Relaxed structures: I4/m Nb5Se4(110) on Cm B4C(010)

5 cells of Nb5Se4(110) on 3 of B4C(010), with [1-1-3] along [100]; the film is strained by +0.5% and −4.4% in the plane and +1.6% along its normal. The learned potential PET-MAD placed the film on the substrate, for up to three pairs of terminations. DFT then relaxed up to 6 Å on each side of the interface, with the rest of the substrate held and the rest of the film rigid, and the same atoms of each slab alone.

The interface (216 B, 54 C, 50 Nb and 40 Se atoms), relaxed in r2SCAN+rVV10:
360
Lattice="-4.2107 7.6664 0 -10.9132 -7.6664 0 0 0 44.8" pbc="T T F"
B -12.95 -2.794 7.231
B -7.909 -2.794 7.231
B -11.545 -1.964 7.223
B -6.504 -1.964 7.223
B -7.078 4.873 7.231
B -5.673 5.702 7.223
B -11.546 -3.498 7.757
B -6.505 -3.498 7.757
B -12.943 -1.258 7.767
B -7.902 -1.258 7.767
B -2.861 -1.258 7.767
B -5.674 4.168 7.757
B -11.825 1.477 8.285
B -6.783 1.477 8.285
B -1.742 1.477 8.285
B -8.017 -3.903 8.533
B -10.451 -2.394 8.543
B -5.41 -2.394 8.543
B -11.396 -0.844 8.519
B -6.355 -0.844 8.519
B -1.313 -0.844 8.519
B -7.187 3.763 8.533
B -2.145 3.763 8.533
B -4.579 5.272 8.543
C -8.639 -5.278 8.637
C -8.855 -2.364 8.563
C -3.813 -2.364 8.563
C -10.816 0.559 8.645
C -5.774 0.559 8.645
C -0.733 0.559 8.645
C -7.809 2.388 8.637
C -2.768 2.388 8.637
C -2.983 5.303 8.563
B -11.49 -3.657 9.48
B -6.448 -3.657 9.48
B -12.983 -1.081 9.476
B -7.942 -1.081 9.476
B -2.901 -1.081 9.476
B -5.618 4.009 9.48
B -10.872 -6.647 9.893
B -9.38 -5.758 9.901
B -10.041 1.019 9.893
B -5 1.019 9.893
B -8.55 1.908 9.901
B -3.508 1.908 9.901
B -12.995 -2.82 9.983
B -7.953 -2.82 9.983
B -11.478 -1.906 9.966
B -6.437 -1.906 9.966
B -7.123 4.847 9.983
B -5.606 5.761 9.966
B -13.601 0.198 10.444
B -8.56 0.198 10.444
B -3.519 0.198 10.444
B -10.876 -4.943 10.451
B -10.046 2.723 10.451
B -5.004 2.723 10.451
B -9.342 -4.74 11.336
C -8.658 -3.285 11.343
C -10.812 -1.406 11.336
C -5.771 -1.406 11.336
B -10.086 0.007 11.34
B -5.045 0.007 11.34
B -0.004 0.007 11.34
B -12.582 1.413 11.343
B -7.541 1.413 11.343
B -2.5 1.413 11.343
C -10.943 1.499 11.348
C -5.901 1.499 11.348
C -0.86 1.499 11.348
B -8.512 2.926 11.336
B -3.47 2.926 11.336
C -7.828 4.381 11.343
C -2.786 4.381 11.343
C -4.94 6.26 11.336
B -9.738 -2.349 11.387
B -4.697 -2.349 11.387
B -3.867 5.317 11.387
B -10.883 -4.933 12.24
B -13.594 0.189 12.249
B -8.553 0.189 12.249
B -3.511 0.189 12.249
B -10.053 2.734 12.24
B -5.011 2.734 12.24
B -12.98 -2.817 12.7
B -7.939 -2.817 12.7
B -11.483 -1.911 12.713
B -6.441 -1.911 12.713
B -7.108 4.849 12.7
B -5.611 5.756 12.713
B -10.874 -6.65 12.776
B -9.377 -5.744 12.763
B -10.044 1.016 12.776
B -5.003 1.016 12.776
B -8.547 1.923 12.763
B -3.506 1.923 12.763
B -11.489 -3.645 13.227
B -6.447 -3.645 13.227
B -12.989 -1.1 13.236
B -7.947 -1.1 13.236
B -2.906 -1.1 13.236
B -5.617 4.022 13.227
C -8.718 -5.231 14.136
B -7.978 -3.835 14.136
B -10.486 -2.415 14.136
B -5.445 -2.415 14.136
C -8.833 -2.328 14.136
C -3.792 -2.328 14.136
B -11.45 -0.895 14.136
B -6.409 -0.895 14.136
B -1.368 -0.895 14.136
C -10.776 0.557 14.136
C -5.735 0.557 14.136
C -0.693 0.557 14.136
B -11.865 1.486 14.136
B -6.824 1.486 14.136
B -1.782 1.486 14.136
C -7.887 2.435 14.136
C -2.846 2.435 14.136
B -7.147 3.832 14.136
B -2.106 3.832 14.136
B -4.614 5.252 14.136
C -2.962 5.339 14.136
B -11.489 -3.645 15.045
B -6.447 -3.645 15.045
B -12.989 -1.1 15.036
B -7.947 -1.1 15.036
B -2.906 -1.1 15.036
B -5.617 4.022 15.045
B -10.874 -6.65 15.495
B -9.377 -5.744 15.509
B -10.044 1.016 15.495
B -5.003 1.016 15.495
B -8.547 1.923 15.509
B -3.506 1.923 15.509
B -12.98 -2.817 15.572
B -7.939 -2.817 15.572
B -11.483 -1.911 15.558
B -6.441 -1.911 15.558
B -7.108 4.849 15.572
B -5.611 5.756 15.558
B -10.883 -4.933 16.032
B -13.594 0.189 16.023
B -8.553 0.189 16.023
B -3.511 0.189 16.023
B -10.053 2.734 16.032
B -5.011 2.734 16.032
B -9.345 -4.728 16.932
C -8.671 -3.277 16.932
B -9.759 -2.347 16.932
B -4.718 -2.347 16.932
C -10.823 -1.398 16.932
C -5.782 -1.398 16.932
B -10.083 -0.002 16.932
B -5.042 -0.002 16.932
B -12.591 1.418 16.932
B -7.55 1.418 16.932
B -2.509 1.418 16.932
C -10.939 1.506 16.932
C -5.897 1.506 16.932
C -0.856 1.506 16.932
B -8.514 2.938 16.932
B -3.473 2.938 16.932
C -7.84 4.39 16.932
C -2.799 4.39 16.932
B -3.888 5.319 16.932
C -4.951 6.268 16.932
B -4.211 7.665 16.932
B -10.883 -4.933 17.832
B -13.594 0.189 17.84
B -8.553 0.189 17.84
B -3.511 0.189 17.84
B -10.053 2.734 17.832
B -5.011 2.734 17.832
B -12.98 -2.817 18.291
B -7.939 -2.817 18.291
B -11.483 -1.911 18.305
B -6.441 -1.911 18.305
B -7.108 4.849 18.291
B -5.611 5.756 18.305
B -10.874 -6.65 18.368
B -9.377 -5.744 18.354
B -10.044 1.016 18.368
B -5.003 1.016 18.368
B -8.547 1.923 18.354
B -3.506 1.923 18.354
B -11.489 -3.645 18.819
B -6.447 -3.645 18.819
B -12.989 -1.1 18.827
B -7.947 -1.1 18.827
B -2.906 -1.1 18.827
B -5.617 4.022 18.819
C -8.729 -5.232 19.745
B -13.017 -3.829 19.72
B -7.973 -3.832 19.738
B -10.477 -2.42 19.737
B -5.437 -2.415 19.74
C -8.829 -2.328 19.717
C -3.792 -2.323 19.731
B -11.458 -0.892 19.742
B -6.412 -0.906 19.733
B -1.372 -0.902 19.736
C -5.737 0.55 19.715
C -10.787 0.558 19.725
C -0.689 0.553 19.731
B -11.873 1.493 19.724
B -6.826 1.483 19.704
B -1.781 1.478 19.712
C -7.892 2.434 19.727
C -2.834 2.443 19.698
B -7.153 3.843 19.741
B -4.62 5.253 19.728
C -2.972 5.355 19.724
B -11.494 -3.641 20.613
B -6.44 -3.643 20.639
B -12.999 -1.087 20.642
B -7.945 -1.128 20.609
B -2.903 -1.114 20.628
B -5.622 4.039 20.614
B -3.496 1.934 21.047
B -10.891 -6.646 21.096
B -9.393 -5.73 21.128
B -13.008 -2.8 21.141
B -10.087 0.998 21.098
B -4.996 0.993 21.058
B -8.555 1.925 21.091
B -7.916 -2.828 21.19
B -11.483 -1.936 21.17
B -6.427 -1.92 21.188
B -7.115 4.849 21.216
B -5.605 5.749 21.184
B -10.902 -4.904 21.62
B -8.568 0.149 21.574
B -3.481 0.195 21.597
B -5.014 2.75 21.552
B -13.633 0.192 21.669
B -10.069 2.72 21.655
C -8.676 -3.276 22.448
C -5.899 1.508 22.432
B -2.511 1.459 22.434
C -5.73 -1.422 22.489
B -10.131 -0.092 22.549
B -5.019 -0.089 22.515
B -7.518 1.425 22.469
C -10.974 1.454 22.524
C -0.899 1.544 22.468
B -8.476 2.949 22.549
B -3.456 2.968 22.464
C -7.906 4.383 22.482
C -2.801 4.406 22.49
C -4.905 6.255 22.487
B -9.348 -4.664 22.553
C -10.841 -1.499 22.585
B -0.098 -0.002 22.575
B -12.635 1.429 22.564
B -9.618 -2.322 22.8
B -3.956 5.276 22.796
B -4.674 -2.316 22.887
B -8.573 0.283 23.263
B -4.975 2.668 23.262
B -10.961 -4.852 23.41
B -3.493 0.276 23.4
B -10.02 2.586 23.406
B -13.772 0.329 23.498
Nb -12.093 -2.769 23.706
B -5.028 1.099 23.781
B -3.542 1.933 23.826
B -9.991 0.935 23.946
B -8.493 1.806 23.898
B -11.14 -6.528 23.964
B -9.466 -5.689 23.952
Se -13.357 -0.967 25.111
Se -8.177 -5.512 25.601
Nb -2.468 0.964 25.629
Se -6.335 -2.653 25.67
Se -5.216 0.551 25.727
Nb -9.728 2.47 25.679
Nb -3.868 -1.689 25.795
Se -3.228 3.566 25.879
Nb -10.979 -0.16 25.977
Se -10.098 -2.691 26.41
Se -7.221 3.445 26.386
Se -5.624 6.39 26.396
Se -8.486 0.309 26.615
Se -11.191 -5.801 26.718
Nb -7.774 -3.817 27.602
Nb -6.354 -0.786 27.642
Nb -13.217 0.634 27.571
Nb -5.003 2.303 27.605
Nb -3.714 5.344 27.746
Nb -5.041 -3.272 28.094
Nb -3.62 -0.235 28.12
Nb -11.932 -1.778 28.206
Nb -10.539 1.304 28.218
Nb -2.302 2.799 28.213
Nb -6.539 4.935 28.538
Nb -10.539 -4.17 28.619
Nb -9.236 -1.27 28.565
Nb -0.961 0.243 28.581
Nb -7.832 1.944 28.575
Se -8.479 -5.389 29.643
Se -7.119 -2.322 29.718
Se -5.78 0.77 29.661
Se -4.451 3.824 29.729
Se -14.013 -0.787 29.76
Nb -12.967 -3.12 30.454
Nb -4.735 -1.587 30.454
Nb -11.627 -0.054 30.454
Nb -3.395 1.48 30.454
Nb -10.286 3.013 30.454
Se -11.762 -5.52 30.573
Se -10.421 -2.453 30.573
Se -2.189 -0.92 30.573
Se -9.081 0.613 30.573
Se -7.74 3.68 30.573
Se -7.095 -4.179 32.807
Se -5.754 -1.112 32.807
Se -12.646 0.421 32.807
Se -4.414 1.954 32.807
Se -3.073 5.021 32.807
Nb -11.444 -1.979 32.929
Nb -3.212 -0.446 32.929
Nb -10.104 1.087 32.929
Nb -1.872 2.621 32.929
Nb -8.763 4.154 32.929
Se -10.388 -4.305 33.636
Se -9.048 -1.239 33.636
Se -0.816 0.295 33.636
Se -7.707 1.828 33.636
Se -6.367 4.894 33.636
Nb -8.339 -5.438 34.763
Nb -6.998 -2.371 34.763
Nb -13.89 -0.838 34.763
Nb -5.658 0.696 34.763
Nb -4.317 3.762 34.763
Nb -12.487 -3.34 35.231
Nb -4.255 -1.807 35.231
Nb -11.146 -0.273 35.231
Nb -2.914 1.26 35.231
Nb -9.806 2.793 35.231
Nb -11.102 -5.851 35.721
Nb -9.761 -2.784 35.721
Nb -8.421 0.282 35.721
Nb -7.08 3.349 35.721
Nb -5.74 6.415 35.721
Se -7.751 -3.9 36.891
Se -6.411 -0.834 36.891
Se -13.302 0.699 36.891
Se -5.07 2.233 36.891
Se -3.73 5.299 36.891
Nb -5.31 -3.17 37.285
Nb -12.202 -1.636 37.285
Nb -3.97 -0.103 37.285
Nb -10.862 1.43 37.285
Nb -2.629 2.963 37.285
Se -11.057 -4 37.729
Se -9.717 -0.933 37.729
Se -1.484 0.6 37.729
Se -8.376 2.133 37.729
Se -7.036 5.2 37.729

The strained slab of I4/m Nb5Se4(110) alone (50 Nb and 40 Se atoms), relaxed in r2SCAN+rVV10:
90
Lattice="-4.2107 7.6664 0 -10.9132 -7.6664 0 0 0 25.6" pbc="T T F"
Se -13.571 -0.92 6.517
Se -3.978 3.691 6.5
Se -6.704 -2.44 6.579
Se -5.156 0.516 6.835
Se -12.026 2.077 6.864
Nb -12.473 -3.257 7.301
Nb -4.224 -1.93 7.314
Nb -11.147 -0.376 7.338
Nb -2.784 1.482 7.312
Nb -9.623 3.004 7.308
Se -9.914 -2.632 7.73
Se -1.733 -1.028 7.66
Se -8.608 0.474 7.685
Se -11.206 -5.653 7.754
Se -7.143 3.504 7.756
Nb -3.704 5.414 8.63
Nb -13.35 0.679 8.729
Nb -4.978 2.495 8.727
Nb -7.718 -3.623 8.765
Nb -6.485 -0.84 8.751
Nb -3.745 -0.107 9.339
Nb -10.63 1.425 9.343
Nb -5.018 -3.204 9.504
Nb -11.922 -1.698 9.495
Nb -2.316 2.943 9.489
Nb -9.26 -1.057 9.837
Nb -1.038 0.442 9.83
Nb -7.948 1.985 9.843
Nb -6.556 5.109 9.832
Nb -10.564 -4.131 9.857
Se -8.479 -5.305 10.835
Se -5.803 0.859 10.819
Se -7.188 -2.202 10.945
Se -14.056 -0.688 10.901
Se -4.47 3.929 10.897
Nb -13.033 -2.993 11.713
Nb -4.801 -1.46 11.713
Nb -11.693 0.074 11.713
Nb -3.461 1.607 11.713
Nb -10.352 3.14 11.713
Se -11.828 -5.393 11.832
Se -10.487 -2.326 11.832
Se -2.255 -0.793 11.832
Se -9.147 0.741 11.832
Se -7.806 3.807 11.832
Se -7.161 -4.051 14.066
Se -5.82 -0.985 14.066
Se -12.712 0.548 14.066
Se -4.48 2.082 14.066
Se -3.139 5.148 14.066
Nb -11.51 -1.852 14.188
Nb -3.278 -0.319 14.188
Nb -10.17 1.215 14.188
Nb -1.937 2.748 14.188
Nb -8.829 4.281 14.188
Se -10.454 -4.178 14.895
Se -9.114 -1.111 14.895
Se -0.881 0.422 14.895
Se -7.773 1.955 14.895
Se -6.433 5.022 14.895
Nb -8.405 -5.31 16.023
Nb -7.064 -2.244 16.023
Nb -13.956 -0.71 16.023
Nb -5.724 0.823 16.023
Nb -4.383 3.889 16.023
Nb -12.553 -3.213 16.49
Nb -4.321 -1.68 16.49
Nb -11.212 -0.146 16.49
Nb -2.98 1.387 16.49
Nb -9.872 2.92 16.49
Nb -11.167 -5.724 16.98
Nb -9.827 -2.657 16.98
Nb -8.486 0.409 16.98
Nb -7.146 3.476 16.98
Nb -5.805 6.543 16.98
Se -7.817 -3.773 18.15
Se -6.476 -0.707 18.15
Se -13.368 0.827 18.15
Se -5.136 2.36 18.15
Se -3.796 5.427 18.15
Nb -5.376 -3.043 18.544
Nb -12.268 -1.509 18.544
Nb -4.036 0.024 18.544
Nb -10.927 1.557 18.544
Nb -2.695 3.091 18.544
Se -11.123 -3.872 18.988
Se -9.783 -0.806 18.988
Se -1.55 0.727 18.988
Se -8.442 2.261 18.988
Se -7.102 5.327 18.988

The interface (216 B, 54 C, 50 Nb and 40 Se atoms), relaxed in r2SCAN+rVV10:
360
Lattice="-4.2107 7.6664 0 -10.9132 -7.6664 0 0 0 44.8" pbc="T T F"
B -13.189 0.155 7.134
B -8.148 0.155 7.134
B -3.107 0.155 7.134
B -9.268 -6 7.382
B -8.437 1.666 7.382
B -3.396 1.666 7.382
B -10.441 -7.148 7.763
B -9.61 0.518 7.763
B -4.569 0.518 7.763
B -13.008 -1.323 7.876
B -7.966 -1.323 7.876
B -2.925 -1.323 7.876
B -12.078 1.213 8.227
B -7.037 1.213 8.227
B -1.996 1.213 8.227
C -8.681 -5.173 8.527
C -7.85 2.494 8.527
C -2.809 2.494 8.527
C -10.808 0.466 8.619
C -5.767 0.466 8.619
C -0.726 0.466 8.619
B -8.012 -3.769 8.683
C -8.864 -2.376 8.68
C -3.822 -2.376 8.68
B -11.478 -1.01 8.672
B -6.437 -1.01 8.672
B -7.182 3.897 8.683
B -2.14 3.897 8.683
C -2.992 5.29 8.68
B -5.606 6.657 8.672
B -10.519 -2.452 8.792
B -5.477 -2.452 8.792
B -4.647 5.214 8.792
B -11.523 -3.641 9.556
B -6.482 -3.641 9.556
B -12.99 -1.131 9.628
B -7.948 -1.131 9.628
B -2.907 -1.131 9.628
B -5.651 4.025 9.556
B -10.9 -6.654 9.977
B -9.35 -5.713 9.967
B -10.07 1.012 9.977
B -5.028 1.012 9.977
B -8.519 1.953 9.967
B -3.478 1.953 9.967
B -12.992 -2.816 10.135
B -7.951 -2.816 10.135
B -11.523 -1.926 10.144
B -6.482 -1.926 10.144
B -7.12 4.85 10.135
B -5.651 5.741 10.144
B -10.898 -4.936 10.498
B -13.591 0.205 10.514
B -8.549 0.205 10.514
B -3.508 0.205 10.514
B -10.067 2.73 10.498
B -5.026 2.73 10.498
B -10.919 -7.652 11.423
B -9.344 -4.74 11.42
B -10.089 0.014 11.423
B -5.047 0.014 11.423
B -12.58 1.423 11.403
B -7.539 1.423 11.403
B -2.498 1.423 11.403
C -10.943 1.492 11.403
C -5.902 1.492 11.403
C -0.86 1.492 11.403
B -8.513 2.927 11.42
B -3.472 2.927 11.42
C -8.681 -3.299 11.462
B -9.756 -2.356 11.464
B -4.714 -2.356 11.464
C -10.805 -1.384 11.452
C -5.764 -1.384 11.452
C -7.85 4.367 11.462
C -2.809 4.367 11.462
B -3.884 5.31 11.464
C -4.933 6.282 11.452
B -10.883 -4.933 12.322
B -13.594 0.189 12.331
B -8.553 0.189 12.331
B -3.511 0.189 12.331
B -10.053 2.734 12.322
B -5.011 2.734 12.322
B -9.377 -5.744 12.844
B -12.98 -2.817 12.781
B -7.939 -2.817 12.781
B -11.483 -1.911 12.795
B -6.441 -1.911 12.795
B -8.547 1.923 12.844
B -3.506 1.923 12.844
B -7.108 4.849 12.781
B -5.611 5.756 12.795
B -10.874 -6.65 12.858
B -10.044 1.016 12.858
B -5.003 1.016 12.858
B -11.489 -3.645 13.309
B -6.447 -3.645 13.309
B -12.989 -1.1 13.317
B -7.947 -1.1 13.317
B -2.906 -1.1 13.317
B -5.617 4.022 13.309
C -8.718 -5.231 14.218
B -7.978 -3.835 14.218
B -10.486 -2.415 14.218
B -5.445 -2.415 14.218
C -8.833 -2.328 14.218
C -3.792 -2.328 14.218
B -11.45 -0.895 14.218
B -6.409 -0.895 14.218
B -1.368 -0.895 14.218
C -10.776 0.557 14.218
C -5.735 0.557 14.218
C -0.693 0.557 14.218
B -11.865 1.486 14.218
B -6.824 1.486 14.218
B -1.782 1.486 14.218
C -7.887 2.435 14.218
C -2.846 2.435 14.218
B -7.147 3.832 14.218
B -2.106 3.832 14.218
B -4.614 5.252 14.218
C -2.962 5.339 14.218
B -11.489 -3.645 15.126
B -6.447 -3.645 15.126
B -12.989 -1.1 15.118
B -7.947 -1.1 15.118
B -2.906 -1.1 15.118
B -5.617 4.022 15.126
B -10.874 -6.65 15.577
B -9.377 -5.744 15.591
B -11.483 -1.911 15.64
B -6.441 -1.911 15.64
B -10.044 1.016 15.577
B -5.003 1.016 15.577
B -8.547 1.923 15.591
B -3.506 1.923 15.591
B -5.611 5.756 15.64
B -12.98 -2.817 15.654
B -7.939 -2.817 15.654
B -7.108 4.849 15.654
B -10.883 -4.933 16.113
B -13.594 0.189 16.105
B -8.553 0.189 16.105
B -3.511 0.189 16.105
B -10.053 2.734 16.113
B -5.011 2.734 16.113
B -9.345 -4.728 17.013
C -8.671 -3.277 17.013
B -9.759 -2.347 17.013
B -4.718 -2.347 17.013
C -10.823 -1.398 17.013
C -5.782 -1.398 17.013
B -10.083 -0.002 17.013
B -5.042 -0.002 17.013
B -12.591 1.418 17.013
B -7.55 1.418 17.013
B -2.509 1.418 17.013
C -10.939 1.506 17.013
C -5.897 1.506 17.013
C -0.856 1.506 17.013
B -8.514 2.938 17.013
B -3.473 2.938 17.013
C -7.84 4.39 17.013
C -2.799 4.39 17.013
B -3.888 5.319 17.013
C -4.951 6.268 17.013
B -4.211 7.665 17.013
B -10.883 -4.933 17.914
B -13.594 0.189 17.922
B -8.553 0.189 17.922
B -3.511 0.189 17.922
B -10.053 2.734 17.914
B -5.011 2.734 17.914
B -10.874 -6.65 18.45
B -9.377 -5.744 18.436
B -12.98 -2.817 18.373
B -7.939 -2.817 18.373
B -11.483 -1.911 18.387
B -6.441 -1.911 18.387
B -10.044 1.016 18.45
B -5.003 1.016 18.45
B -8.547 1.923 18.436
B -3.506 1.923 18.436
B -7.108 4.849 18.373
B -5.611 5.756 18.387
B -11.489 -3.645 18.901
B -6.447 -3.645 18.901
B -12.989 -1.1 18.909
B -7.947 -1.1 18.909
B -2.906 -1.1 18.909
B -5.617 4.022 18.901
C -5.772 0.547 19.749
C -8.729 -5.207 19.812
B -13.015 -3.82 19.8
B -7.981 -3.819 19.818
B -10.475 -2.398 19.821
B -5.445 -2.406 19.823
C -8.832 -2.319 19.81
C -3.793 -2.325 19.832
B -11.457 -0.894 19.821
B -6.421 -0.899 19.802
B -1.366 -0.918 19.82
C -0.708 0.53 19.773
C -10.809 0.558 19.773
B -11.899 1.488 19.795
B -6.856 1.482 19.771
B -1.8 1.462 19.791
C -7.888 2.461 19.798
C -2.826 2.454 19.778
B -7.151 3.853 19.828
B -4.612 5.243 19.831
C -2.962 5.338 19.831
B -11.485 -3.629 20.697
B -6.458 -3.614 20.736
B -12.997 -1.093 20.746
B -7.961 -1.087 20.716
B -2.901 -1.113 20.726
B -5.63 4.034 20.743
B -5.009 1.009 21.05
B -10.885 -6.674 21.099
B -10.058 1.041 21.085
B -8.592 1.933 21.119
B -3.542 1.918 21.084
B -9.433 -5.722 21.152
B -6.423 -1.884 21.246
B -12.969 -2.837 21.253
B -7.974 -2.795 21.256
B -11.47 -1.895 21.268
B -7.14 4.858 21.309
B -5.565 5.745 21.282
B -10.909 -4.966 21.585
B -3.551 0.185 21.61
B -5.025 2.699 21.634
B -13.625 0.223 21.7
B -8.611 0.206 21.661
B -10.057 2.732 21.651
B -2.59 1.327 22.449
B -5.044 0.024 22.474
B -7.584 1.389 22.476
C -5.926 1.413 22.487
C -0.957 1.403 22.537
B -9.495 -4.757 22.644
C -8.77 -3.243 22.617
C -5.716 -1.364 22.625
B -0.069 0.03 22.562
B -10.119 0.11 22.551
B -12.652 1.478 22.556
C -10.984 1.504 22.566
B -8.52 2.84 22.616
B -3.495 2.807 22.567
C -2.659 4.23 22.611
C -7.844 4.345 22.704
C -4.775 6.193 22.666
B -9.832 -2.271 22.783
C -10.894 -1.275 22.79
B -4.928 -2.599 23.101
B -3.702 5.259 23.135
B -11.201 -5.008 23.3
B -4.966 2.348 23.362
B -10.04 2.513 23.414
B -12.404 -3.888 23.734
B -6.415 -2.028 23.799
B -6.776 4.54 23.797
B -7.792 -3.139 23.863
B -11.946 -1.423 23.925
B -5.38 5.41 23.935
B -13.193 -2.544 24.115
B -6.221 -3.631 24.184
B -5.232 3.65 24.382
Se -9.111 -2.448 25.618
Nb -7.559 -4.666 25.721
Nb -13.188 -0.617 25.651
Se -4.931 6.69 25.748
Se -7.377 0.495 25.806
Se -6.804 3.899 25.779
Se -9.991 -5.755 25.866
Nb -5.099 1.757 25.948
Nb -3.603 4.381 25.933
Nb -6.513 -2.041 26.049
Se -4.138 -0.91 26.509
Se -10.918 0.473 26.521
Se -2.615 2.026 26.593
Se -12.139 -2.67 26.759
Se -9.56 3.46 26.871
Nb -10.035 -3.756 27.738
Nb -8.793 -0.754 27.727
Nb -0.589 0.902 27.799
Nb -7.385 2.416 27.756
Nb -6.185 5.468 27.761
Nb -6.094 -0.085 28.243
Nb -3.452 6.05 28.213
Nb -12.957 1.402 28.251
Nb -4.694 2.979 28.32
Nb -7.412 -3.208 28.357
Nb -11.648 -1.019 28.734
Nb -3.398 0.477 28.714
Nb -4.726 -2.518 28.764
Nb -10.312 1.899 28.774
Nb -2.028 3.505 28.786
Se -10.864 -5.272 29.849
Se -9.567 -2.184 29.836
Se -1.308 -0.653 29.84
Se -8.191 0.841 29.808
Se -6.88 3.943 29.839
Nb -8.503 -4.523 30.592
Nb -7.162 -1.457 30.592
Nb -14.054 0.077 30.592
Nb -5.822 1.61 30.592
Nb -4.481 4.677 30.592
Se -5.957 -3.856 30.71
Se -12.848 -2.323 30.71
Se -4.616 -0.79 30.71
Se -11.508 0.744 30.71
Se -3.276 2.277 30.71
Se -10.862 -7.115 32.944
Se -9.522 -4.048 32.944
Se -8.181 -0.982 32.944
Se -6.841 2.085 32.944
Se -5.5 5.151 32.944
Nb -6.98 -3.382 33.067
Nb -13.871 -1.849 33.067
Nb -5.639 -0.316 33.067
Nb -12.531 1.218 33.067
Nb -4.299 2.751 33.067
Se -12.815 -4.175 33.774
Se -4.583 -2.642 33.774
Se -11.475 -1.108 33.774
Se -3.243 0.425 33.774
Se -10.134 1.958 33.774
Nb -10.766 -5.307 34.901
Nb -9.425 -2.241 34.901
Nb -1.193 -0.707 34.901
Nb -8.085 0.826 34.901
Nb -6.744 3.892 34.901
Nb -8.022 -4.743 35.368
Nb -6.682 -1.677 35.368
Nb -13.573 -0.143 35.368
Nb -5.341 1.39 35.368
Nb -4.001 4.457 35.368
Nb -12.188 -2.654 35.858
Nb -3.956 -1.121 35.858
Nb -10.848 0.413 35.858
Nb -2.615 1.946 35.858
Nb -9.507 3.479 35.858
Se -10.178 -3.77 37.028
Se -8.838 -0.703 37.028
Se -0.605 0.83 37.028
Se -7.497 2.363 37.028
Se -6.157 5.43 37.028
Nb -9.078 -6.106 37.422
Nb -7.737 -3.039 37.422
Nb -6.397 0.027 37.422
Nb -5.056 3.094 37.422
Nb -3.716 6.16 37.422
Se -5.252 -2.336 37.866
Se -12.144 -0.803 37.866
Se -3.912 0.731 37.866
Se -10.803 2.264 37.866
Se -2.571 3.797 37.866
